Relaxed structures from a DFT study of the I2 stacking fault on (0001) in a random wurtzite Al0.75Sc0.25N alloy

They can include metastable forms and reference structures, such as a clean host or a free molecule. Learned potentials proposed many of the starting structures, and made any amorphous part.

The alloy (54 Al, 72 N and 18 Sc atoms), relaxed in r2SCAN:
144
Lattice="9.6726 -5.5845 0 0 11.169 0 0 1.8615 15.1956" pbc="T T T"
Al 6.43 -1.863 0.239
Sc 9.648 -1.839 0.164
Sc 1.554 0.867 0.168
Al 4.93 0.902 0.225
Al 8.104 0.93 0.227
Al 9.609 3.67 0.242
Al 3.329 3.82 0.212
Al 1.654 6.548 0.22
Al 4.839 6.512 0.243
Al 7.958 6.492 0.227
Sc 3.246 9.254 0.181
Al 6.443 3.782 0.261
N 6.452 -1.9 2.144
N 4.881 0.736 2.118
N 8.264 0.798 2.099
N 3.343 3.862 2.083
N 8 6.542 2.129
N 1.664 6.688 2.112
N 9.591 -1.966 2.244
N 1.424 0.837 2.2
N 9.634 3.705 2.196
N 6.442 3.905 2.179
N 4.822 6.602 2.17
N 3.216 9.31 2.258
Sc 6.549 1.838 2.605
Sc 3.204 1.856 2.599
Al 8.064 4.744 2.709
Al 4.835 4.775 2.741
Al 0.041 7.429 2.724
Al 6.444 7.455 2.749
Al 9.58 -3.775 2.784
Al 4.864 -1.033 2.755
Al 8.047 -0.993 2.758
Sc 1.604 4.712 2.782
Al 3.227 7.495 2.798
Al 1.598 10.219 2.767
N 4.883 -1.109 4.631
N 6.595 1.766 4.646
N 4.673 4.752 4.639
N 8.09 4.835 4.586
N 0.01 7.294 4.611
N 1.746 10.333 4.649
N 9.64 -3.727 4.704
N 8.029 -0.983 4.679
N 3.121 1.944 4.665
N 6.451 7.439 4.664
N 3.176 7.46 4.733
N 1.565 4.648 4.912
Sc 4.835 0.876 5.238
Sc 6.453 3.753 5.168
Al 4.818 6.558 5.222
Sc 0.033 9.319 5.21
Al 3.254 9.337 5.23
Al 6.452 -1.918 5.276
Al 9.595 -1.904 5.274
Al 8.117 0.846 5.27
Al 1.599 0.979 5.261
Al 3.194 3.72 5.277
Al 1.573 6.523 5.304
Al 8.047 6.569 5.289
N 3.283 3.554 7.15
N 4.924 6.554 7.088
N 3.248 9.511 7.12
N 9.476 -1.954 7.167
N 6.419 -1.873 7.199
N 8.086 0.915 7.198
N 1.616 0.958 7.194
N 6.612 3.618 7.227
N 8.05 6.513 7.218
N 1.457 6.628 7.179
N 4.899 0.914 7.322
N 0.022 9.401 7.298
Sc 1.573 4.598 7.664
Sc 3.216 7.533 7.734
Al 9.67 -3.739 7.753
Al 4.856 -0.921 7.817
Al 7.995 -0.928 7.758
Al 3.265 1.791 7.828
Al 6.51 1.818 7.828
Al 9.613 1.965 7.814
Sc 4.9 4.614 7.824
Al 8.064 4.675 7.813
Al 6.432 7.438 7.758
Al 1.66 10.303 7.785
N 4.835 -0.987 9.735
N 7.961 -0.847 9.676
N 0.134 1.925 9.664
N 9.648 2.088 9.73
N 7.888 4.675 9.712
N 6.248 7.331 9.672
N 1.784 10.201 9.705
N 3.309 1.804 9.771
N 6.479 1.841 9.77
N 1.753 4.577 9.807
N 3.175 7.428 9.838
N 4.797 4.595 9.934
Sc 7.969 -2.834 10.258
Al 6.385 -0.023 10.32
Al 1.725 2.736 10.334
Al 8.011 2.887 10.342
Sc 0.048 5.672 10.313
Sc 0.019 11.134 10.318
Al 3.292 -0.037 10.368
Al 4.897 2.737 10.392
Al 3.245 5.599 10.421
Al 6.359 5.559 10.41
Al 4.775 8.345 10.363
Al 1.63 8.425 10.368
N 6.321 -0.136 12.22
N 7.864 -2.909 12.328
N 3.233 -0.043 12.327
N 1.683 2.618 12.277
N 5.036 2.688 12.311
N 8.079 3.002 12.259
N 6.409 5.587 12.346
N 3.25 5.749 12.331
N 1.596 8.448 12.297
N 4.801 8.366 12.276
N 9.634 5.595 12.396
N 0.114 5.7 12.41
Sc 9.623 -1.928 12.805
Sc 7.962 1.009 12.832
Al 6.35 -1.905 12.905
Al 1.6 0.833 12.891
Al 4.858 0.875 12.881
Sc 3.328 3.74 12.886
Al 6.495 3.772 12.948
Al 1.688 6.633 12.94
Al 4.855 6.575 12.921
Al 0.01 9.349 12.927
Al 3.229 9.27 12.878
Al 8.006 6.473 12.96
N 9.497 -1.942 14.812
N 6.391 -1.848 14.829
N 4.942 0.985 14.766
N 1.753 6.597 14.849
N 4.909 6.562 14.827
N 3.259 9.157 14.761
N 0.008 9.276 14.835
N 1.483 11.949 14.77
N 7.914 1.012 14.862
N 6.502 3.776 14.928
N 8.03 6.494 14.875
N 3.365 3.794 14.981

The alloy (54 Al, 72 N and 18 Sc atoms), relaxed in r2SCAN:
144
Lattice="9.6726 -5.5845 0 0 11.169 0 1.6121 -0.9308 15.1893" pbc="T T T"
Al 6.433 -1.859 0.235
Sc 9.655 -1.842 0.164
Sc 1.554 0.865 0.185
Al 4.931 0.905 0.238
Al 8.105 0.928 0.223
Al 9.608 3.67 0.241
Al 3.334 3.821 0.228
Al 1.656 6.547 0.223
Al 4.84 6.512 0.248
Al 7.956 6.491 0.228
Sc 3.251 9.264 0.18
Al 6.439 3.782 0.268
N 6.452 -1.9 2.138
N 4.877 0.735 2.13
N 8.266 0.793 2.093
N 3.345 3.865 2.097
N 8.001 6.537 2.129
N 1.666 6.689 2.119
N 9.594 -1.969 2.241
N 1.427 0.834 2.215
N 9.637 3.705 2.193
N 6.439 3.904 2.189
N 4.826 6.598 2.176
N 3.217 -1.857 2.26
Sc 6.553 1.833 2.6
Sc 3.203 1.86 2.612
Al 6.448 -3.713 2.748
Al 9.711 1.845 2.722
Al 8.069 4.739 2.709
Al 9.579 -3.777 2.785
Al 4.867 -1.037 2.76
Al 8.048 -0.997 2.752
Sc 1.601 4.715 2.787
Al 4.834 4.776 2.759
Al 3.234 7.497 2.799
Al 1.599 10.215 2.779
N 4.89 -1.116 4.636
N 9.671 1.711 4.609
N 6.595 1.753 4.635
N 8.099 4.821 4.585
N 6.462 -3.73 4.659
N 9.635 -3.729 4.701
N 8.03 -0.992 4.666
N 1.746 -0.837 4.668
N 3.114 1.953 4.682
N 4.671 4.752 4.666
N 3.193 7.468 4.738
N 1.556 4.665 4.916
Al 3.262 -1.826 5.245
Sc 4.834 0.87 5.227
Sc 6.459 3.737 5.153
Sc 9.708 3.724 5.234
Al 4.841 6.566 5.23
Al 8.047 -4.615 5.285
Al 6.462 -1.921 5.284
Al 9.591 -1.907 5.267
Al 8.107 0.827 5.267
Al 1.587 0.987 5.268
Al 3.174 3.728 5.298
Al 1.578 6.547 5.288
N 3.261 -1.642 7.143
N 4.977 6.572 7.097
N 9.475 -1.959 7.153
N 6.437 -1.875 7.21
N 8.058 0.87 7.193
N 1.588 0.978 7.203
N 3.227 3.575 7.182
N 6.599 3.582 7.209
N 8.049 6.469 7.205
N 1.471 6.691 7.151
N 4.889 0.905 7.302
N 9.692 3.783 7.332
Sc 1.52 4.683 7.642
Sc 3.268 7.537 7.713
Al 6.491 -3.719 7.792
Al 9.618 -3.736 7.754
Al 8.014 -0.962 7.802
Al 4.887 -0.919 7.832
Al 1.651 -0.844 7.775
Al 3.263 1.788 7.809
Al 6.488 1.794 7.833
Al 9.57 1.906 7.808
Sc 4.893 4.617 7.774
Al 8.045 4.625 7.81
N 9.58 -3.636 9.674
N 8.067 -0.947 9.737
N 1.759 -0.845 9.683
N 3.377 1.78 9.742
N 9.482 1.862 9.7
N 7.851 4.565 9.712
N 6.443 7.411 9.718
N 4.929 -0.986 9.768
N 6.427 1.808 9.783
N 1.591 4.872 9.775
N 3.374 7.419 9.812
N 4.783 4.64 9.86
Al 8 -2.805 10.305
Al 3.349 -0.049 10.33
Al 9.615 0.083 10.334
Sc 1.677 2.866 10.305
Sc 9.581 5.55 10.268
Sc 1.601 8.356 10.33
Al 4.906 -2.816 10.389
Al 6.507 -0.033 10.357
Al 4.875 2.792 10.373
Al 7.956 2.766 10.373
Al 3.236 5.627 10.406
Al 6.378 5.573 10.373
N 7.939 -2.916 12.209
N 3.302 -0.17 12.27
N 6.641 -0.079 12.28
N 9.685 0.205 12.258
N 8.011 2.79 12.32
N 4.877 2.933 12.292
N 9.471 5.47 12.336
N 3.214 5.645 12.329
N 6.407 5.585 12.284
N 4.856 8.344 12.346
N 1.748 2.885 12.405
N 1.563 8.389 12.405
Sc 9.597 -1.791 12.82
Sc 1.564 0.85 12.809
Al 6.479 -1.899 12.871
Sc 4.938 0.944 12.9
Al 8.104 0.982 12.937
Al 3.316 3.826 12.933
Al 6.466 3.782 12.905
Al 4.84 6.484 12.891
Al 7.96 6.48 12.903
Al 1.62 6.552 12.927
Al 3.211 9.211 12.888
Al 9.604 3.679 12.957
N 11.112 -4.739 14.816
N 6.562 -1.794 14.757
N 9.534 -1.783 14.85
N 3.376 3.799 14.844
N 6.52 3.769 14.817
N 4.874 6.371 14.773
N 1.62 6.483 14.834
N 8.003 6.532 14.826
N 3.095 9.16 14.766
N 8.112 0.985 14.925
N 9.635 3.7 14.872
N 4.976 1.003 14.995

The alloy (54 Al, 72 N and 18 Sc atoms), relaxed in r2SCAN:
144
Lattice="9.6726 -5.5845 0 0 11.169 0 -1.6121 -0.9308 15.1903" pbc="T T T"
Al 6.431 -1.859 0.24
Sc 1.551 0.869 0.176
Al 4.935 0.904 0.239
Al 8.104 0.927 0.227
Sc -0.018 3.744 0.164
Al 9.605 3.668 0.242
Al 3.334 3.822 0.227
Al 1.655 6.545 0.22
Al 4.835 6.507 0.25
Al 7.954 6.491 0.229
Sc 3.245 9.262 0.175
Al 6.439 3.778 0.269
N 7.999 -4.631 2.132
N 6.451 -1.897 2.146
N 4.885 0.738 2.133
N 8.263 0.796 2.099
N 3.347 3.867 2.098
N 1.666 6.686 2.112
N 1.421 0.831 2.205
N -0.087 3.613 2.236
N 6.44 3.904 2.191
N 4.825 6.595 2.18
N -0.039 9.286 2.195
N 3.218 -1.86 2.251
Sc 6.554 1.84 2.618
Sc 3.2 1.856 2.596
Al 8.068 4.742 2.713
Al 0.043 7.426 2.719
Al 6.446 -3.712 2.751
Al 1.6 -0.957 2.767
Al 4.862 -1.036 2.758
Al 8.049 -0.994 2.758
Al -0.094 1.807 2.785
Sc 1.593 4.708 2.775
Al 4.836 4.774 2.768
Al 3.232 7.495 2.796
N 4.879 -1.11 4.634
N 1.749 -0.848 4.65
N 8.103 4.832 4.592
N 0.014 7.287 4.602
N 6.46 -3.72 4.668
N 8.035 -0.979 4.679
N 6.597 1.775 4.662
N -0.032 1.856 4.701
N 3.105 1.936 4.656
N 4.675 4.748 4.683
N 3.19 7.461 4.732
N 1.545 4.638 4.887
Al 3.256 -1.832 5.249
Sc 4.822 0.879 5.221
Sc 6.475 3.759 5.188
Al 4.835 6.574 5.237
Sc 0.045 9.299 5.215
Al 8.053 -4.598 5.289
Al 6.458 -1.9 5.276
Al 8.121 0.849 5.271
Al 1.589 0.964 5.261
Al -0.086 3.668 5.289
Al 3.159 3.708 5.269
Al 1.586 6.511 5.276
N 3.205 3.536 7.137
N 1.493 6.605 7.129
N 4.965 6.589 7.111
N 8.061 -4.654 7.209
N 6.433 -1.82 7.192
N 3.251 -1.658 7.152
N 1.593 0.92 7.191
N 8.078 0.935 7.197
N -0.22 3.603 7.199
N 4.854 0.928 7.295
N 6.638 3.657 7.269
N 0.049 9.333 7.303
Sc 1.522 4.611 7.687
Sc 4.841 4.602 7.723
Sc 3.226 7.522 7.727
Al 6.48 -3.663 7.753
Al 1.643 -0.892 7.819
Al 4.862 -0.9 7.822
Al 8.003 -0.888 7.783
Al 0.001 1.802 7.789
Al 3.209 1.781 7.825
Al 6.463 1.835 7.797
Al 8.143 4.69 7.813
Al -0.01 7.474 7.814
N 6.358 -3.62 9.672
N 8.042 -0.719 9.704
N 0.163 1.782 9.719
N 6.298 1.854 9.704
N 8.189 4.77 9.72
N 0.135 7.415 9.727
N 1.706 -0.971 9.763
N 4.857 -0.954 9.755
N 3.195 1.801 9.772
N 4.628 4.544 9.79
N 1.549 4.637 9.812
N 3.209 7.41 9.824
Al 4.779 -2.804 10.338
Sc 8.136 -2.716 10.284
Al 0.127 -0.034 10.336
Al 6.409 0.076 10.331
Sc 8.059 2.789 10.326
Sc 6.344 5.571 10.305
Al 3.287 -0.037 10.356
Al 4.745 2.738 10.377
Al 1.654 2.8 10.354
Al 0.011 5.629 10.362
Al 3.134 5.558 10.391
Al 1.656 8.358 10.385
N 4.722 -2.918 12.239
N 0.082 -0.16 12.278
N 3.42 -0.085 12.279
N 6.472 0.194 12.252
N 4.791 2.771 12.326
N 1.654 2.936 12.276
N 3.172 5.576 12.303
N -0.015 5.651 12.293
N 1.61 8.348 12.344
N 8.2 -2.694 12.382
N 8.014 2.805 12.402
N 6.243 5.473 12.367
Sc 8.013 -4.727 12.81
Sc 6.377 -1.796 12.827
Al 3.248 -1.903 12.873
Sc 1.722 0.949 12.899
Al 4.887 0.969 12.939
Al 8.07 0.969 12.921
Al 0.095 3.829 12.916
Al 3.245 3.774 12.905
Al 1.609 6.484 12.886
Al 4.725 6.476 12.921
Al -0.02 9.22 12.895
Al 6.378 3.674 12.961
N 7.884 -4.734 14.815
N 3.333 -1.795 14.759
N 8.069 0.896 14.83
N 0.152 3.799 14.832
N 3.297 3.764 14.818
N 1.644 6.369 14.769
N 4.772 6.531 14.84
N -0.136 9.162 14.77
N 6.31 -1.784 14.856
N 4.891 0.981 14.924
N 6.409 3.697 14.876
N 1.755 1.004 14.997

The alloy (54 Al, 72 N and 18 Sc atoms), relaxed in r2SCAN:
144
Lattice="9.6726 -5.5845 0 0 11.169 0 1.6121 0.9308 15.2021" pbc="T T T"
Al 6.426 -1.844 0.232
Sc 9.639 -1.848 0.228
Sc 1.51 0.868 0.198
Al 4.915 0.902 0.248
Al 8.111 0.925 0.226
Al 9.61 3.664 0.244
Al 3.314 3.813 0.238
Al 1.659 6.527 0.219
Al 4.834 6.516 0.243
Al 7.955 6.499 0.238
Sc 3.219 9.27 0.198
Al 6.448 3.786 0.269
N 6.45 -1.891 2.147
N 4.873 0.735 2.134
N 8.268 0.789 2.103
N 3.332 3.869 2.108
N 8.003 6.54 2.145
N 1.666 6.673 2.119
N 1.404 0.828 2.232
N 9.635 3.697 2.192
N 6.447 3.909 2.194
N 4.824 6.604 2.17
N 9.591 -1.973 2.287
N 3.203 9.312 2.268
Sc 6.549 1.833 2.597
Sc 3.194 1.854 2.597
Al 9.715 1.841 2.725
Al 8.078 4.739 2.723
Al 4.835 4.781 2.748
Al 6.444 7.458 2.749
Al 9.57 -3.778 2.828
Al 4.858 -1.032 2.759
Al 8.044 -0.993 2.781
Sc 1.598 4.71 2.825
Al 3.23 7.491 2.795
Al 1.58 10.206 2.794
N 4.876 -1.105 4.629
N 9.68 1.709 4.614
N 6.591 1.757 4.639
N 8.122 4.822 4.608
N 9.631 -3.723 4.749
N 8.034 -0.988 4.703
N 3.114 1.944 4.664
N 4.677 4.76 4.65
N 6.459 7.44 4.666
N 3.189 7.46 4.726
N 1.727 10.314 4.676
N 1.555 4.642 4.953
Sc 6.462 3.748 5.149
Sc 4.828 0.878 5.242
Al 4.831 6.569 5.233
Al 3.257 9.334 5.236
Al 6.443 -1.913 5.275
Al 9.585 -1.907 5.337
Al 8.107 0.844 5.276
Al 1.598 0.973 5.266
Al 3.199 3.717 5.282
Sc 9.711 3.703 5.29
Al 1.587 6.533 5.292
Al 8.039 6.556 5.314
N 3.296 3.57 7.147
N 1.495 6.645 7.142
N 4.961 6.59 7.101
N 3.259 9.52 7.12
N 6.398 -1.845 7.177
N 1.62 0.949 7.182
N 8.055 0.905 7.198
N 6.629 3.619 7.2
N 8.044 6.487 7.249
N 9.468 -1.957 7.277
N 4.872 0.937 7.33
N 9.721 3.726 7.417
Sc 1.6 4.642 7.628
Sc 3.243 7.548 7.732
Al 9.674 -3.795 7.765
Al 4.847 -0.894 7.827
Al 7.936 -0.919 7.785
Al 3.241 1.824 7.833
Al 6.48 1.84 7.828
Al 9.622 1.818 7.849
Sc 4.93 4.64 7.781
Al 8.085 4.629 7.823
Al 6.455 7.504 7.785
Al 1.68 10.305 7.797
N 9.816 -3.837 9.64
N 4.811 -0.916 9.733
N 7.834 -0.841 9.672
N 9.663 1.634 9.748
N 7.966 4.572 9.69
N 1.772 4.717 9.731
N 6.319 7.552 9.683
N 1.806 10.271 9.674
N 3.248 1.898 9.765
N 6.397 1.897 9.75
N 3.247 7.471 9.812
N 4.881 4.679 9.858
Sc 9.628 -1.823 10.126
Al 6.36 -1.821 10.332
Al 1.693 0.877 10.287
Al 4.816 0.916 10.308
Al 7.949 0.948 10.316
Sc 9.733 3.671 10.25
Al 3.281 3.764 10.337
Al 1.695 6.502 10.346
Sc 8.037 6.521 10.304
Al 6.452 3.721 10.372
Al 4.836 6.542 10.366
Al 3.283 9.306 10.353
N 9.468 -1.884 12.193
N 1.593 0.73 12.193
N 4.771 0.797 12.249
N 7.869 1.067 12.228
N 6.41 -1.863 12.272
N 3.245 3.848 12.264
N 6.599 3.835 12.292
N 4.921 6.527 12.276
N 1.756 6.584 12.268
N 3.256 9.247 12.269
N 9.709 3.676 12.397
N 8.099 6.528 12.409
Sc 1.527 2.744 12.747
Al 3.18 -0.114 12.822
Al 6.407 -0.007 12.844
Sc 9.608 0.079 12.795
Al 7.982 -2.791 12.913
Sc 4.907 2.801 12.905
Al 8.083 2.846 12.94
Al 9.678 5.53 12.933
Al 6.506 5.631 12.924
Al 3.312 5.653 12.88
Al 4.852 8.341 12.861
Al 1.673 8.375 12.911
N 3.071 11.031 14.727
N 11.088 -2.855 14.79
N 8.001 -2.766 14.845
N 6.532 0.064 14.755
N 3.352 5.638 14.82
N 6.504 5.618 14.845
N 4.865 8.243 14.765
N 1.637 8.341 14.837
N 9.545 0.075 14.854
N 8.103 2.837 14.949
N 9.653 5.57 14.873
N 4.946 2.852 15.029

The alloy (54 Al, 72 N and 18 Sc atoms), relaxed in r2SCAN:
144
Lattice="9.6726 -5.5845 0 0 11.169 0 -1.6121 0.9308 15.2015" pbc="T T T"
Al 6.431 -1.851 0.228
Sc 9.641 -1.841 0.237
Sc 1.512 0.872 0.203
Al 8.109 0.92 0.22
Al 9.606 3.667 0.241
Al 3.316 3.823 0.23
Al 1.657 6.542 0.217
Al 4.843 6.514 0.24
Al 7.952 6.49 0.245
Sc 3.229 9.27 0.2
Al 4.919 0.905 0.25
Al 6.443 3.78 0.264
N 6.451 -1.895 2.146
N 4.879 0.738 2.137
N 8.269 0.785 2.098
N 3.336 3.876 2.1
N 1.664 6.684 2.115
N 1.407 0.832 2.236
N 6.446 3.906 2.19
N 7.999 6.534 2.15
N 4.829 6.605 2.167
N -0.043 9.284 2.193
N 3.207 -1.851 2.268
N -0.082 3.612 2.292
Sc 6.554 1.832 2.6
Sc 3.198 1.86 2.593
Al 8.074 4.737 2.73
Al 4.837 4.783 2.745
Al 0.04 7.428 2.724
Al 6.445 -3.711 2.757
Al 4.861 -1.031 2.762
Al 8.044 -0.995 2.782
Al -0.104 1.805 2.827
Sc 1.6 4.716 2.812
Al 3.233 7.496 2.788
Al 1.582 10.209 2.791
N 4.877 -1.103 4.634
N 6.593 1.754 4.639
N 4.678 4.762 4.643
N 8.116 4.82 4.618
N 0.007 7.292 4.615
N 6.459 -3.728 4.678
N 8.032 -0.991 4.701
N 1.728 -0.852 4.674
N -0.047 1.858 4.748
N 3.113 1.946 4.661
N 3.191 7.465 4.713
N 1.556 4.644 4.933
Al 3.255 -1.836 5.238
Sc 4.827 0.884 5.243
Sc 6.454 3.742 5.151
Al 4.823 6.569 5.231
Al 8.04 -4.614 5.326
Al 6.443 -1.909 5.283
Al 8.107 0.837 5.276
Al 1.593 0.976 5.263
Al -0.083 3.678 5.326
Al 3.198 3.723 5.273
Al 1.596 6.532 5.28
Sc 0.042 9.288 5.285
N 3.25 -1.646 7.125
N 3.297 3.581 7.134
N 1.514 6.643 7.126
N 4.942 6.588 7.097
N 6.394 -1.838 7.192
N 8.061 0.888 7.199
N 1.608 0.961 7.182
N 6.616 3.598 7.198
N 4.869 0.952 7.333
N -0.197 3.628 7.259
N 8.04 6.479 7.277
N 0.054 9.309 7.413
Sc 1.606 4.643 7.633
Al 6.433 -3.669 7.77
Al 4.831 -0.875 7.825
Al 7.955 -0.937 7.8
Al 1.677 -0.844 7.803
Al -0.001 1.809 7.783
Al 3.228 1.841 7.822
Al 6.496 1.821 7.842
Sc 4.928 4.64 7.792
Al 8.075 4.596 7.811
Al -0.037 7.392 7.818
Sc 3.239 7.554 7.761
N 1.789 -0.851 9.686
N 4.783 -0.871 9.73
N 7.866 -0.886 9.7
N 0.122 1.783 9.673
N 3.224 1.93 9.74
N 7.943 4.501 9.674
N 1.82 4.721 9.728
N 0.025 7.2 9.692
N 6.279 7.539 9.658
N 6.443 1.844 9.777
N 4.9 4.685 9.872
N 3.228 7.499 9.856
Sc 0.025 3.79 10.214
Sc 7.999 6.461 10.196
Sc 0.063 9.231 10.196
Al 6.314 -1.831 10.262
Al 1.677 0.923 10.325
Al 8.05 0.91 10.327
Al 4.787 0.981 10.285
Al 3.26 -1.818 10.377
Al 6.431 3.665 10.403
Al 3.313 3.765 10.366
Al 1.683 6.491 10.357
Al 4.817 6.55 10.395
N 6.25 -1.9 12.158
N 8.19 0.997 12.245
N 4.657 1.065 12.213
N 3.203 -1.85 12.3
N 1.556 0.8 12.257
N 6.477 3.668 12.337
N 3.371 3.831 12.296
N 0.007 3.855 12.314
N 8.033 6.314 12.273
N 1.685 6.516 12.274
N 4.872 6.531 12.32
N 0.041 9.228 12.319
Sc 7.966 -2.839 12.787
Sc 6.381 0.062 12.783
Al -0.037 11.045 12.84
Al 3.196 0.002 12.853
Sc 1.682 2.808 12.915
Al 4.856 2.837 12.929
Al 8.114 2.787 12.898
Al 6.433 5.521 12.919
Al 3.285 5.633 12.898
Al 0.077 5.669 12.889
Al 1.641 8.336 12.871
Al 4.769 8.369 12.894
N 7.856 -2.849 14.821
N 3.317 0.07 14.76
N 6.323 0.068 14.843
N 8.071 2.76 14.827
N 3.288 5.622 14.824
N 0.124 5.654 14.828
N 1.652 8.241 14.774
N 4.787 8.392 14.829
N -0.146 11.033 14.751
N 4.882 2.835 14.936
N 6.413 5.563 14.858
N 1.727 2.856 15.037

The alloy (54 Al, 72 N and 18 Sc atoms), relaxed in r2SCAN:
144
Lattice="9.6726 -5.5845 0 0 11.169 0 0 -1.8615 15.1936" pbc="T T T"
Al 6.425 -1.859 0.243
Sc 9.641 -1.853 0.232
Sc 1.522 0.862 0.198
Al 4.919 0.903 0.25
Al 8.105 0.926 0.231
Al 3.323 3.816 0.237
Al 1.65 6.532 0.218
Al 4.837 6.511 0.241
Al 7.963 6.49 0.236
Sc 3.224 9.261 0.21
Al 9.605 3.67 0.25
Al 6.45 3.784 0.263
N 8.003 -4.635 2.146
N 4.879 0.737 2.138
N 8.265 0.791 2.107
N 3.342 3.869 2.105
N 1.661 6.681 2.118
N 6.446 -1.9 2.155
N 1.407 0.827 2.234
N 9.63 3.702 2.198
N 6.452 3.911 2.191
N 4.825 6.604 2.169
N 9.59 -1.978 2.288
N 3.202 -1.854 2.278
Sc 6.551 1.837 2.603
Sc 3.197 1.854 2.596
Al 8.078 4.739 2.737
Al 4.84 4.782 2.745
Al 0.039 7.431 2.73
Al 9.57 -3.783 2.829
Al 6.445 -3.715 2.757
Al 1.578 -0.962 2.8
Al 4.857 -1.033 2.766
Al 8.042 -0.996 2.775
Sc 1.601 4.71 2.805
Al 3.23 7.494 2.796
N 4.872 -1.104 4.638
N 6.596 1.758 4.64
N 4.68 4.762 4.643
N 8.124 4.822 4.628
N 0.006 7.298 4.62
N 6.458 -3.729 4.68
N 8.031 -0.992 4.693
N 1.722 -0.855 4.685
N 3.114 1.94 4.662
N 3.188 7.465 4.723
N 9.627 -3.729 4.752
N 1.559 4.641 4.926
Al 3.252 -1.833 5.249
Sc 4.832 0.882 5.241
Sc 6.458 3.746 5.152
Al 4.822 6.568 5.233
Al 8.037 -4.609 5.333
Al 6.442 -1.906 5.281
Al 9.588 -1.906 5.319
Al 8.108 0.832 5.272
Al 1.596 0.975 5.27
Al 3.202 3.72 5.267
Al 1.592 6.528 5.277
Sc 0.042 9.286 5.312
N 3.245 -1.641 7.142
N 3.307 3.573 7.126
N 1.504 6.633 7.122
N 4.936 6.586 7.099
N 9.475 -1.957 7.244
N 6.391 -1.831 7.189
N 8.061 0.874 7.19
N 1.619 0.963 7.19
N 6.624 3.607 7.199
N 8.03 -4.674 7.29
N 4.889 0.945 7.325
N 0.055 9.302 7.457
Sc 1.608 4.63 7.621
Sc 3.225 7.548 7.75
Al 6.407 -3.647 7.775
Al 4.832 -0.874 7.836
Al 7.958 -0.947 7.808
Al 1.68 -0.833 7.832
Al 0.004 1.816 7.775
Al 3.262 1.834 7.819
Al 6.513 1.824 7.831
Al 9.624 1.776 7.827
Sc 4.928 4.638 7.794
Al 8.071 4.614 7.82
N 6.22 -3.583 9.666
N 4.768 -0.866 9.748
N 7.874 -0.914 9.713
N 1.777 -0.823 9.731
N 9.669 1.566 9.702
N 0.133 1.791 9.656
N 3.3 1.913 9.733
N 7.942 4.552 9.682
N 1.833 4.698 9.705
N 6.485 1.865 9.753
N 3.184 7.485 9.835
N 4.891 4.685 9.875
Sc 7.957 -4.636 10.149
Sc 0.043 9.199 10.134
Sc 0.057 3.776 10.233
Al 6.304 -1.787 10.312
Al 1.72 0.991 10.302
Al 4.881 0.978 10.308
Al 1.659 6.457 10.35
Al 3.237 -1.841 10.372
Al 8.02 0.872 10.363
Al 3.314 3.733 10.358
Al 6.445 3.689 10.392
Al 4.778 6.551 10.385
N 7.866 -4.673 12.215
N 6.247 -1.723 12.229
N 1.649 1.08 12.224
N 4.985 1.057 12.246
N 9.661 3.515 12.238
N 3.16 -1.978 12.295
N 8.079 0.881 12.308
N 3.304 3.723 12.274
N 6.493 3.723 12.315
N 0.129 3.792 12.331
N 1.636 6.439 12.27
N 4.805 6.523 12.306
Sc 9.607 -5.631 12.739
Sc 7.98 -2.714 12.823
Al 1.572 8.251 12.836
Al 4.796 -2.794 12.869
Sc 3.303 0.035 12.895
Al 6.458 0.06 12.91
Al 8.061 2.733 12.9
Al 4.901 2.842 12.891
Al 1.701 2.866 12.886
Al 3.24 5.541 12.86
Al 0.042 5.594 12.905
Al 6.377 5.569 12.894
N 1.466 8.226 14.742
N 9.488 -5.651 14.786
N 4.925 -2.731 14.77
N 1.743 2.844 14.827
N 4.902 2.827 14.817
N 8.034 2.771 14.844
N 3.251 5.443 14.762
N 0.007 5.562 14.83
N 6.395 5.592 14.829
N 7.926 -2.723 14.874
N 6.491 0.048 14.922
N 3.342 0.065 15.019
